Relaxed structures from a DFT study of Mo on Ru's site at the antiphase boundary on (112) in RuAl (Pm-3m)

They can include metastable forms and reference structures, such as a clean host or a free molecule. Learned potentials proposed many of the starting structures, and made any amorphous part.

A guest at one site (Al80MoRu79), relaxed in r2SCAN:
160
Lattice="8.4377 0 0 0 10.334 0 0 -1.3438 24.4593" pbc="T T T"
Al 2.109 1.1 0.571
Al 6.328 1.1 0.571
Ru 2.109 3.684 0.575
Ru 6.329 3.684 0.575
Al 2.11 6.267 0.573
Al 6.328 6.267 0.573
Ru 2.11 8.851 0.575
Ru 6.328 8.851 0.575
Ru 0 1.958 1.79
Ru 4.219 1.959 1.79
Al 0 4.541 1.788
Al 4.219 4.544 1.785
Ru 0 7.124 1.791
Ru 4.219 7.127 1.79
Al 0 9.708 1.787
Al 4.219 9.71 1.785
Ru 2.11 0.232 3.004
Ru 6.328 0.232 3.004
Al 2.108 2.815 3.007
Al 6.329 2.815 3.007
Ru 2.109 5.398 3.006
Ru 6.329 5.398 3.006
Al 2.108 7.982 3.007
Al 6.329 7.982 3.007
Al 0 1.095 4.221
Al 4.219 1.095 4.22
Ru 0 3.675 4.224
Ru 4.219 3.676 4.217
Al 0 6.262 4.222
Al 4.219 6.262 4.219
Ru 0 8.844 4.221
Ru 4.219 8.843 4.217
Ru 2.108 1.956 5.441
Ru 6.329 1.956 5.441
Al 2.111 4.541 5.439
Al 6.326 4.541 5.439
Ru 2.11 7.125 5.439
Ru 6.328 7.125 5.439
Al 2.111 9.709 5.437
Al 6.327 9.709 5.437
Ru 4.219 0.239 6.645
Ru 0 5.399 6.647
Ru 4.219 5.407 6.645
Ru 0 0.237 6.651
Al 0 2.807 6.677
Al 4.219 2.82 6.657
Al 0 7.98 6.66
Al 4.219 7.982 6.66
Al 2.095 1.076 7.887
Al 6.343 1.076 7.887
Ru 2.105 3.67 7.864
Ru 6.333 3.67 7.864
Al 2.109 6.242 7.886
Al 6.329 6.242 7.886
Ru 2.109 8.841 7.859
Ru 6.328 8.841 7.859
Al 4.219 4.525 9.04
Al 0 9.698 9.047
Al 4.219 9.684 9.041
Ru 4.219 1.92 9.087
Al 0 4.547 9.051
Ru 0 7.113 9.106
Ru 4.219 7.103 9.11
Ru 0 1.965 9.193
Al 2.163 2.732 10.22
Al 6.274 2.732 10.22
Al 2.114 7.896 10.23
Al 6.324 7.896 10.23
Ru 2.126 0.138 10.43
Ru 6.312 0.138 10.43
Ru 2.107 5.31 10.435
Ru 6.331 5.31 10.435
Al 4.219 1.069 11.439
Al 0 6.223 11.427
Al 0 0.888 11.464
Ru 4.219 3.667 11.538
Al 4.219 6.23 11.459
Ru 0 8.761 11.548
Ru 4.219 8.818 11.549
Mo 0 3.539 11.701
Ru 2.098 4.115 12.843
Ru 6.34 4.115 12.843
Ru 2.11 9.272 12.839
Ru 6.328 9.272 12.839
Al 2.11 1.532 12.926
Al 6.328 1.532 12.926
Al 2.094 6.711 12.941
Al 6.343 6.711 12.941
Ru 4.219 2.445 13.93
Ru 4.219 7.604 13.941
Ru 0 2.428 13.994
Ru 0 7.619 13.969
Al 4.219 -0.147 14.145
Al 0 -0.163 14.171
Al 0 5.045 14.163
Al 4.219 5.023 14.163
Ru 2.11 0.65 15.266
Ru 6.328 0.65 15.266
Al 2.12 3.227 15.343
Al 6.318 3.227 15.343
Ru 2.107 5.819 15.275
Ru 6.331 5.819 15.275
Al 2.114 8.396 15.341
Al 6.324 8.396 15.341
Al 0 1.5 16.528
Al 4.219 1.511 16.497
Ru 0 4.076 16.518
Ru 4.219 4.084 16.526
Al 0 6.676 16.51
Al 4.219 6.679 16.502
Ru 0 9.243 16.534
Ru 4.219 9.25 16.525
Al 2.11 -0.226 17.724
Al 6.328 -0.226 17.724
Ru 2.112 2.349 17.74
Ru 6.326 2.349 17.74
Al 2.107 4.938 17.725
Al 6.331 4.938 17.725
Ru 2.111 7.517 17.742
Ru 6.327 7.517 17.742
Ru 4.219 0.628 18.948
Al 0 3.212 18.946
Ru 4.219 5.796 18.95
Ru 0 0.627 18.959
Al 4.219 3.211 18.951
Ru 0 5.796 18.951
Al 0 8.377 18.955
Al 4.219 8.379 18.95
Ru 2.11 -1.089 20.169
Ru 6.328 -1.089 20.169
Al 2.111 1.493 20.167
Al 6.326 1.493 20.167
Ru 2.109 4.078 20.169
Ru 6.329 4.078 20.169
Al 2.11 6.659 20.168
Al 6.328 6.659 20.168
Al 0 -0.231 21.388
Al 4.219 -0.228 21.382
Ru 0 2.354 21.381
Ru 4.219 2.355 21.384
Al 0 4.937 21.383
Al 4.219 4.939 21.382
Ru 0 7.52 21.386
Ru 4.219 7.522 21.384
Ru 2.11 0.629 22.598
Ru 6.328 0.629 22.598
Al 2.109 3.211 22.603
Al 6.329 3.211 22.603
Ru 2.109 5.795 22.599
Ru 6.329 5.795 22.599
Al 2.109 8.379 22.603
Al 6.329 8.379 22.603
Ru 0 -1.098 23.816
Ru 4.219 -1.097 23.813
Al 0 1.486 23.816
Al 4.219 1.486 23.817
Ru 0 4.07 23.815
Ru 4.219 4.07 23.814
Al 0 6.653 23.819
Al 4.219 6.653 23.816

A guest at one site (Al80MoRu79, net moment 0.7 μB), relaxed in r2SCAN:
160
Lattice="8.4377 0 0 0 10.334 0 0 -1.3438 24.4593" pbc="T T T"
Al 2.109 1.098 0.575
Al 6.328 1.098 0.571
Ru 2.109 3.682 0.573
Ru 6.328 3.682 0.577
Al 2.109 6.264 0.574
Al 6.328 6.265 0.569
Ru 2.109 8.848 0.574
Ru 6.328 8.849 0.574
Ru -0.001 1.958 1.791
Ru 4.22 1.958 1.791
Al 0.002 4.542 1.788
Al 4.217 4.542 1.788
Ru 0 7.124 1.79
Ru 4.219 7.124 1.79
Al 0.001 9.708 1.787
Al 4.218 9.708 1.787
Ru 2.109 0.233 3.01
Ru 6.328 0.235 3.004
Al 2.109 2.818 3.004
Al 6.328 2.818 3.011
Ru 2.109 5.4 3.01
Ru 6.328 5.401 3.003
Al 2.109 7.984 3.009
Al 6.328 7.984 3.007
Al 4.222 1.098 4.222
Al 8.435 1.098 4.222
Ru 0.001 3.68 4.222
Ru 4.218 3.68 4.222
Al 4.222 6.265 4.224
Al 8.435 6.265 4.224
Ru 0.001 8.846 4.221
Ru 4.218 8.846 4.221
Ru 2.109 1.96 5.434
Ru 6.328 1.967 5.448
Al 2.109 4.541 5.449
Al 6.328 4.548 5.437
Ru 2.109 7.127 5.444
Ru 6.328 7.131 5.44
Al 6.328 9.719 5.435
Al 2.109 9.706 5.454
Ru 0.001 0.245 6.647
Ru 4.218 0.245 6.647
Al 0.006 2.819 6.67
Al 4.213 2.819 6.67
Ru 4.22 5.408 6.653
Ru 8.436 5.408 6.653
Al 0.011 7.987 6.659
Al 4.208 7.987 6.659
Ru 6.328 8.83 7.846
Al 2.109 1.093 7.871
Al 6.328 1.083 7.892
Ru 2.109 3.677 7.881
Ru 6.328 3.672 7.865
Al 2.109 6.243 7.883
Al 6.328 6.24 7.886
Ru 2.109 8.855 7.921
Al 4.274 9.694 9.015
Al 8.383 9.694 9.015
Ru 0.016 1.939 9.14
Ru 4.203 1.939 9.14
Al 4.223 4.535 9.053
Al 8.434 4.535 9.053
Ru 4.226 7.108 9.111
Ru 8.431 7.108 9.111
Al 6.328 2.748 10.242
Al 2.109 7.777 10.247
Al 6.328 7.906 10.234
Al 2.109 2.753 10.268
Ru 6.328 0.158 10.439
Ru 6.328 5.33 10.449
Mo 2.109 0.043 10.509
Ru 2.109 5.306 10.456
Al 4.276 1.14 11.496
Al 8.38 1.14 11.496
Al 4.22 6.261 11.457
Al 8.436 6.261 11.457
Ru 4.227 8.866 11.508
Ru 8.43 8.866 11.508
Ru 4.224 3.698 11.558
Ru 8.433 3.698 11.558
Ru 2.109 4.083 12.849
Ru 6.328 4.095 12.84
Ru 2.109 9.264 12.831
Ru 6.328 9.282 12.827
Al 2.109 1.532 12.945
Al 2.109 6.676 12.949
Al 6.328 6.69 12.937
Al 6.328 1.526 12.998
Ru 4.225 7.604 13.928
Ru 8.431 7.604 13.928
Ru 4.22 2.438 13.955
Ru 8.437 2.438 13.955
Al 4.228 -0.156 14.149
Al 8.429 -0.156 14.149
Al 0.001 5.02 14.145
Al 4.218 5.02 14.145
Ru 2.109 0.619 15.255
Ru 6.328 0.632 15.293
Al 2.109 3.208 15.345
Al 6.328 3.215 15.346
Ru 2.109 5.797 15.269
Ru 6.328 5.801 15.265
Al 2.109 8.366 15.339
Al 6.328 8.379 15.329
Al 0.004 1.499 16.501
Al 4.215 1.499 16.501
Ru 0.001 4.073 16.523
Ru 4.218 4.073 16.523
Al 0 6.669 16.492
Al 4.219 6.669 16.492
Ru 0.001 9.237 16.519
Ru 4.218 9.237 16.519
Al 2.109 -0.241 17.722
Al 6.328 -0.242 17.73
Ru 2.109 2.335 17.739
Ru 6.328 2.339 17.741
Al 2.109 4.928 17.723
Al 6.328 4.929 17.721
Ru 2.109 7.504 17.738
Ru 6.328 7.504 17.734
Ru 0.001 0.62 18.948
Ru 4.218 0.62 18.948
Al 0 3.203 18.948
Al 4.219 3.203 18.948
Ru -0.001 5.788 18.945
Ru 4.219 5.788 18.945
Al 4.22 8.37 18.946
Al 8.436 8.37 18.946
Ru 2.109 -1.098 20.166
Ru 6.328 -1.097 20.169
Al 2.109 1.484 20.168
Al 6.328 1.484 20.168
Ru 2.109 4.069 20.165
Ru 6.328 4.071 20.167
Al 2.109 6.65 20.166
Al 6.328 6.653 20.164
Al 0.001 -0.235 21.381
Al 4.218 -0.235 21.381
Ru 0 2.348 21.382
Ru 4.219 2.348 21.382
Al 0.001 4.932 21.38
Al 4.218 4.932 21.38
Ru 0 7.515 21.381
Ru 4.219 7.515 21.381
Ru 2.109 0.624 22.6
Ru 6.328 0.622 22.599
Al 2.109 3.207 22.6
Al 6.328 3.206 22.602
Ru 2.109 5.79 22.598
Ru 6.328 5.79 22.596
Al 2.109 8.374 22.601
Al 6.328 8.373 22.602
Ru 0.001 -1.101 23.814
Ru 4.218 -1.101 23.814
Al -0.001 1.482 23.817
Al 4.22 1.482 23.817
Ru 0 4.066 23.813
Ru 4.218 4.066 23.813
Al -0.001 6.649 23.816
Al 4.22 6.649 23.816

A guest at one site (Al80MoRu79), relaxed in r2SCAN:
160
Lattice="8.4377 0 0 0 10.334 0 0 -1.3438 24.4593" pbc="T T T"
Al 2.106 1.098 0.572
Al 6.331 1.098 0.572
Ru 2.114 3.683 0.568
Ru 6.324 3.683 0.568
Al 2.107 6.268 0.57
Al 6.331 6.268 0.57
Ru 2.111 8.849 0.575
Ru 6.327 8.849 0.575
Al 0 4.572 1.734
Ru 0 1.972 1.786
Ru 4.219 1.963 1.772
Al 4.219 4.547 1.792
Ru 0 7.143 1.787
Ru 4.219 7.131 1.791
Al 0 9.721 1.791
Al 4.219 9.716 1.794
Ru 2.106 0.242 3.007
Ru 6.332 0.242 3.007
Al 2.127 2.82 3.006
Al 6.311 2.82 3.006
Ru 2.108 5.413 3.001
Ru 6.33 5.413 3.001
Al 2.109 7.995 3.018
Al 6.329 7.995 3.018
Ru 0 3.732 4.123
Al 0 1.118 4.226
Al 4.219 1.111 4.203
Ru 4.219 3.688 4.227
Al 0 6.301 4.228
Al 4.219 6.264 4.238
Ru 4.219 8.848 4.227
Ru 0 8.878 4.237
Ru 2.113 1.963 5.447
Ru 6.325 1.963 5.447
Al 2.112 4.553 5.446
Al 6.326 4.553 5.446
Al 2.086 9.714 5.445
Al 6.352 9.714 5.445
Ru 2.11 7.13 5.451
Ru 6.328 7.13 5.451
Al 0 2.953 6.401
Ru 4.219 0.213 6.606
Al 4.219 2.819 6.668
Ru 0 5.442 6.666
Ru 4.219 5.375 6.685
Al 0 8.02 6.666
Al 4.219 7.969 6.674
Ru 0 0.393 6.828
Al 2.268 1.015 7.865
Al 6.17 1.015 7.865
Ru 1.995 3.59 7.95
Ru 6.442 3.59 7.95
Al 2.117 6.248 7.903
Al 6.321 6.248 7.903
Ru 2.1 8.841 7.874
Ru 6.337 8.841 7.874
Mo 0 2.048 8.835
Al 4.219 9.704 9.049
Ru 4.219 1.987 9.138
Al 4.219 4.553 9.068
Al 0 4.711 9.106
Ru 4.219 7.125 9.127
Ru 0 7.156 9.137
Al 0 9.649 9.109
Al 2.119 7.922 10.262
Al 6.319 7.922 10.262
Ru 2.097 0.192 10.446
Ru 6.341 0.192 10.446
Al 2.148 2.748 10.354
Al 6.29 2.748 10.354
Ru 2.113 5.345 10.473
Ru 6.325 5.345 10.473
Al 0 1.126 11.426
Al 4.219 1.105 11.472
Ru 0 3.679 11.533
Al 0 6.284 11.469
Al 4.219 6.29 11.461
Ru 4.219 8.877 11.547
Ru 4.219 3.711 11.572
Ru 0 8.87 11.568
Ru 2.111 9.226 12.84
Ru 6.327 9.226 12.84
Ru 2.102 4.057 12.859
Ru 6.336 4.057 12.859
Al 2.11 6.643 12.948
Al 6.327 6.643 12.948
Al 2.103 1.471 12.954
Al 6.335 1.471 12.954
Ru 0 2.414 13.935
Ru 4.219 2.409 13.94
Ru 0 7.576 13.939
Ru 4.219 7.58 13.932
Al 0 -0.17 14.14
Al 4.219 -0.169 14.144
Al 0 4.998 14.145
Al 4.219 4.999 14.147
Ru 2.109 0.61 15.273
Ru 6.329 0.61 15.273
Al 2.11 3.187 15.342
Al 6.328 3.187 15.342
Ru 2.109 5.778 15.272
Ru 6.328 5.778 15.272
Al 2.11 8.357 15.335
Al 6.327 8.357 15.335
Al 0 1.485 16.496
Al 4.219 1.485 16.498
Ru 0 4.056 16.52
Ru 4.219 4.057 16.522
Al 0 6.652 16.496
Al 4.219 6.653 16.494
Ru 0 9.222 16.519
Ru 4.219 9.223 16.521
Al 2.109 -0.253 17.723
Al 6.329 -0.253 17.723
Ru 2.109 2.324 17.737
Ru 6.329 2.324 17.737
Al 2.109 4.914 17.722
Al 6.329 4.914 17.722
Ru 2.11 7.492 17.735
Ru 6.327 7.492 17.735
Ru 0 0.609 18.946
Ru 4.219 0.609 18.947
Al 0 3.193 18.945
Al 4.219 3.191 18.945
Ru 0 5.778 18.943
Ru 4.219 5.777 18.945
Al 0 8.36 18.945
Al 4.219 8.36 18.946
Ru 2.109 -1.105 20.166
Ru 6.328 -1.105 20.166
Al 2.109 1.477 20.165
Al 6.328 1.477 20.165
Ru 2.11 4.063 20.164
Ru 6.328 4.063 20.164
Al 2.109 6.644 20.164
Al 6.329 6.644 20.164
Al 0 -0.239 21.379
Al 4.219 -0.24 21.381
Ru 0 2.345 21.379
Ru 4.219 2.343 21.377
Al 0 4.931 21.37
Al 4.219 4.926 21.379
Ru 0 7.512 21.379
Ru 4.219 7.51 21.379
Ru 2.108 0.619 22.597
Ru 6.329 0.619 22.597
Al 2.112 3.203 22.596
Al 6.326 3.203 22.596
Ru 2.11 5.787 22.596
Ru 6.328 5.787 22.596
Al 2.11 8.369 22.6
Al 6.328 8.369 22.6
Ru 0 -1.102 23.812
Ru 4.219 -1.104 23.814
Al 0 1.485 23.812
Al 4.219 1.482 23.805
Ru 0 4.073 23.795
Ru 4.219 4.067 23.815
Al 4.219 6.648 23.814
Al 0 6.653 23.814

A guest at one site (Al80MoRu79), relaxed in r2SCAN:
160
Lattice="8.4377 0 0 0 10.334 0 0 -1.3438 24.4593" pbc="T T T"
Al 2.217 1.076 0.478
Al 6.221 1.076 0.478
Ru 2.072 3.639 0.599
Ru 6.366 3.639 0.599
Al 2.125 6.251 0.564
Al 6.313 6.251 0.564
Ru 2.123 8.844 0.564
Ru 6.315 8.844 0.564
Ru 4.219 1.964 1.796
Al 0 4.556 1.781
Al 4.219 4.555 1.793
Ru 0 7.064 1.793
Ru 4.219 7.139 1.793
Al 0 9.494 1.757
Al 4.219 9.731 1.787
Mo 0 1.799 1.888
Ru 1.964 0.356 2.935
Ru 6.474 0.356 2.935
Ru 2.106 5.435 3.012
Ru 6.332 5.435 3.012
Al 2.114 8.016 3.009
Al 6.323 8.016 3.009
Al 2.207 2.911 3.063
Al 6.231 2.911 3.063
Al 4.219 1.123 4.215
Ru 0 3.628 4.161
Al 0 6.265 4.247
Al 4.219 6.312 4.224
Ru 0 8.858 4.23
Ru 4.219 8.906 4.204
Ru 4.219 3.73 4.276
Al 0 1.072 4.448
Ru 2.112 7.155 5.447
Ru 6.325 7.155 5.447
Al 2.109 9.739 5.443
Al 6.329 9.739 5.443
Ru 2.124 1.985 5.457
Ru 6.314 1.985 5.457
Al 2.086 4.575 5.452
Al 6.352 4.575 5.452
Ru 0 0.234 6.736
Ru 4.219 0.262 6.656
Al 0 2.835 6.677
Al 4.219 2.837 6.698
Ru 0 5.418 6.664
Ru 4.219 5.434 6.656
Al 0 7.989 6.671
Al 4.219 8.016 6.663
Al 2.121 1.106 7.908
Al 6.316 1.106 7.908
Ru 2.109 3.699 7.882
Ru 6.329 3.699 7.882
Al 2.11 6.27 7.895
Al 6.328 6.27 7.895
Ru 2.108 8.865 7.879
Ru 6.33 8.865 7.879
Ru 0 1.972 9.134
Ru 4.219 1.974 9.144
Al 0 4.56 9.062
Al 4.219 4.564 9.059
Ru 0 7.133 9.129
Ru 4.219 7.141 9.127
Al 0 9.713 9.1
Al 4.219 9.731 9.057
Al 2.108 2.755 10.258
Al 6.33 2.755 10.258
Al 2.109 7.921 10.252
Al 6.328 7.921 10.252
Ru 2.112 0.173 10.468
Ru 6.326 0.173 10.468
Ru 2.109 5.341 10.461
Ru 6.328 5.341 10.461
Al 0 1.102 11.457
Al 4.219 1.104 11.464
Al 0 6.268 11.453
Al 4.219 6.272 11.453
Ru 0 3.693 11.558
Ru 4.219 3.695 11.557
Ru 0 8.852 11.564
Ru 4.219 8.859 11.555
Ru 2.109 4.061 12.839
Ru 6.328 4.061 12.839
Ru 2.11 9.227 12.842
Ru 6.328 9.227 12.842
Al 2.108 1.483 12.943
Al 6.33 1.483 12.943
Al 2.109 6.65 12.94
Al 6.329 6.65 12.94
Ru 0 2.414 13.936
Ru 4.219 2.413 13.934
Ru 0 7.58 13.939
Ru 4.219 7.58 13.933
Al 0 -0.167 14.14
Al 4.219 -0.168 14.14
Al 0 5.001 14.138
Al 4.219 5 14.138
Ru 2.109 0.611 15.266
Ru 6.328 0.611 15.266
Al 2.111 3.19 15.331
Al 6.327 3.19 15.331
Ru 2.11 5.778 15.265
Ru 6.328 5.778 15.265
Al 2.111 8.356 15.334
Al 6.327 8.356 15.334
Al 0 1.481 16.492
Al 4.219 1.486 16.486
Ru 0 4.053 16.512
Ru 4.219 4.056 16.515
Al 0 6.649 16.491
Al 4.219 6.65 16.49
Ru 0 9.22 16.515
Ru 4.219 9.222 16.516
Al 2.107 -0.255 17.716
Al 6.331 -0.255 17.716
Ru 2.11 2.324 17.727
Ru 6.328 2.324 17.727
Al 2.108 4.913 17.717
Al 6.329 4.913 17.717
Ru 2.11 7.488 17.731
Ru 6.328 7.488 17.731
Ru 0 0.607 18.942
Ru 4.219 0.608 18.93
Al 0 3.195 18.93
Al 4.219 3.19 18.94
Ru 0 5.775 18.94
Ru 4.219 5.774 18.942
Al 0 8.358 18.941
Al 4.219 8.357 18.94
Al 2.114 1.475 20.15
Al 6.324 1.475 20.15
Ru 2.109 4.06 20.159
Ru 6.328 4.06 20.159
Al 2.109 6.641 20.163
Al 6.328 6.641 20.163
Ru 2.108 9.225 20.156
Ru 6.33 9.225 20.156
Al 0 -0.247 21.387
Al 4.219 -0.237 21.358
Ru 0 2.347 21.353
Ru 4.219 2.343 21.371
Al 0 4.929 21.377
Al 4.219 4.921 21.383
Ru 0 7.511 21.377
Ru 4.219 7.509 21.372
Ru 2.108 0.624 22.572
Ru 6.33 0.624 22.572
Al 2.107 3.199 22.605
Al 6.33 3.199 22.605
Ru 2.11 5.781 22.591
Ru 6.328 5.781 22.591
Al 2.085 8.366 22.589
Al 6.353 8.366 22.589
Ru 4.219 -1.143 23.762
Al 0 1.515 23.756
Al 4.219 1.47 23.809
Ru 4.219 4.038 23.813
Ru 0 4.071 23.81
Al 4.219 6.615 23.81
Al 0 6.652 23.809
Ru 0 -1.044 23.902

A guest at one site (Al80MoRu79), relaxed in r2SCAN:
160
Lattice="8.4377 0 0 0 10.334 0 0 -1.3438 24.4593" pbc="T T T"
Al 2.109 0.871 0.546
Al 6.328 1.115 0.57
Ru 6.328 3.684 0.582
Al 2.109 6.265 0.567
Al 6.328 6.274 0.577
Ru 2.109 8.778 0.575
Ru 6.328 8.858 0.577
Mo 2.109 3.505 0.657
Ru 0.144 2.075 1.717
Ru 4.075 2.075 1.717
Al 4.311 4.632 1.84
Al 8.346 4.632 1.84
Ru 0.004 7.156 1.794
Ru 4.215 7.156 1.794
Al 4.223 9.735 1.788
Al 8.433 9.735 1.788
Ru 2.109 0.242 3.016
Ru 6.328 0.288 2.988
Al 6.328 2.839 3
Ru 2.109 5.35 2.951
Al 2.109 7.98 3.032
Al 6.328 8.025 3.009
Ru 6.328 5.446 3.059
Al 2.109 2.789 3.23
Al 0 1.12 4.223
Al 4.218 1.12 4.223
Ru 4.233 3.699 4.237
Ru 8.424 3.699 4.237
Al 0.023 6.289 4.232
Al 4.196 6.289 4.232
Ru 4.222 8.868 4.227
Ru 8.434 8.868 4.227
Ru 6.328 1.975 5.444
Ru 6.328 7.15 5.449
Al 2.109 9.71 5.448
Al 6.328 9.739 5.437
Ru 2.109 1.948 5.528
Al 2.109 4.559 5.451
Al 6.328 4.56 5.474
Ru 2.109 7.135 5.453
Ru 0.001 0.263 6.663
Ru 4.218 0.263 6.663
Al 4.234 2.844 6.68
Al 8.423 2.844 6.68
Ru 0.001 5.431 6.666
Ru 4.218 5.431 6.666
Al 0.002 8.008 6.669
Al 4.217 8.008 6.669
Al 2.109 1.085 7.942
Al 6.328 1.106 7.897
Ru 2.109 3.696 7.88
Ru 6.328 3.701 7.894
Al 2.109 6.268 7.903
Al 6.328 6.271 7.901
Ru 2.109 8.86 7.88
Ru 6.328 8.865 7.874
Ru 4.221 1.977 9.133
Ru 8.435 1.977 9.133
Al 0.002 4.568 9.063
Al 4.216 4.568 9.063
Ru -0.001 7.145 9.128
Ru 4.219 7.145 9.128
Al 0 9.732 9.06
Al 4.219 9.732 9.06
Al 2.109 2.757 10.258
Al 6.328 2.754 10.264
Al 2.109 7.923 10.255
Al 6.328 7.923 10.255
Ru 2.109 0.173 10.466
Ru 6.328 0.174 10.458
Ru 2.109 5.344 10.463
Ru 6.328 5.343 10.462
Al -0.001 1.107 11.456
Al 4.22 1.107 11.456
Al 4.22 6.276 11.453
Al 8.436 6.276 11.453
Ru 0.001 3.696 11.555
Ru 4.217 3.696 11.555
Ru 0 8.862 11.555
Ru 4.219 8.862 11.555
Ru 2.109 4.058 12.839
Ru 6.328 4.059 12.838
Ru 2.109 9.224 12.841
Ru 6.328 9.227 12.836
Al 2.109 1.478 12.94
Al 6.328 1.48 12.941
Al 2.109 6.647 12.937
Al 6.328 6.647 12.94
Ru 0 2.411 13.932
Ru 4.219 2.411 13.932
Ru 0 7.579 13.932
Ru 4.219 7.579 13.932
Al 0 -0.17 14.137
Al 4.219 -0.17 14.137
Al 4.22 4.999 14.135
Al 8.436 4.999 14.135
Ru 2.109 0.609 15.264
Ru 6.328 0.609 15.264
Al 2.109 3.186 15.332
Al 6.328 3.188 15.326
Ru 2.109 5.776 15.261
Ru 6.328 5.778 15.266
Al 2.109 8.353 15.332
Al 6.328 8.354 15.33
Al 0.001 1.481 16.489
Al 4.217 1.481 16.489
Ru -0.001 4.054 16.51
Ru 4.219 4.054 16.51
Al 0.001 6.649 16.489
Al 4.218 6.649 16.489
Ru -0.001 9.218 16.513
Ru 4.219 9.218 16.513
Al 2.109 -0.255 17.716
Al 6.328 -0.254 17.715
Ru 2.109 2.322 17.732
Ru 6.328 2.324 17.719
Al 2.109 4.917 17.704
Al 6.328 4.913 17.715
Ru 2.109 7.491 17.729
Ru 6.328 7.489 17.732
Ru 0.002 0.605 18.936
Ru 4.217 0.605 18.936
Al 4.224 3.191 18.93
Al 8.433 3.191 18.93
Ru 0 5.775 18.938
Ru 4.219 5.775 18.938
Al 0.001 8.357 18.943
Al 4.218 8.357 18.943
Al 6.328 1.48 20.142
Ru 2.109 4.068 20.135
Ru 2.109 -1.103 20.162
Ru 6.328 -1.106 20.157
Al 2.109 1.471 20.173
Ru 6.328 4.062 20.155
Al 2.109 6.647 20.162
Al 6.328 6.638 20.167
Al 0.026 -0.245 21.369
Al 4.193 -0.245 21.369
Ru 0.002 2.346 21.355
Ru 4.217 2.346 21.355
Al 0.002 4.922 21.384
Al 4.217 4.922 21.384
Ru -0.001 7.504 21.373
Ru 4.219 7.504 21.373
Ru 6.328 0.578 22.543
Al 2.109 3.241 22.537
Al 6.328 3.191 22.592
Ru 2.109 5.793 22.593
Ru 6.328 5.76 22.596
Al 6.328 8.336 22.595
Al 2.109 8.374 22.593
Ru 2.109 0.683 22.697
Al 4.333 1.457 23.72
Al 8.324 1.457 23.72
Ru 4.231 -1.11 23.803
Ru 8.426 -1.11 23.803
Ru 0.036 4.02 23.837
Ru 4.183 4.02 23.837
Al 4.235 6.632 23.806
Al 8.422 6.632 23.806
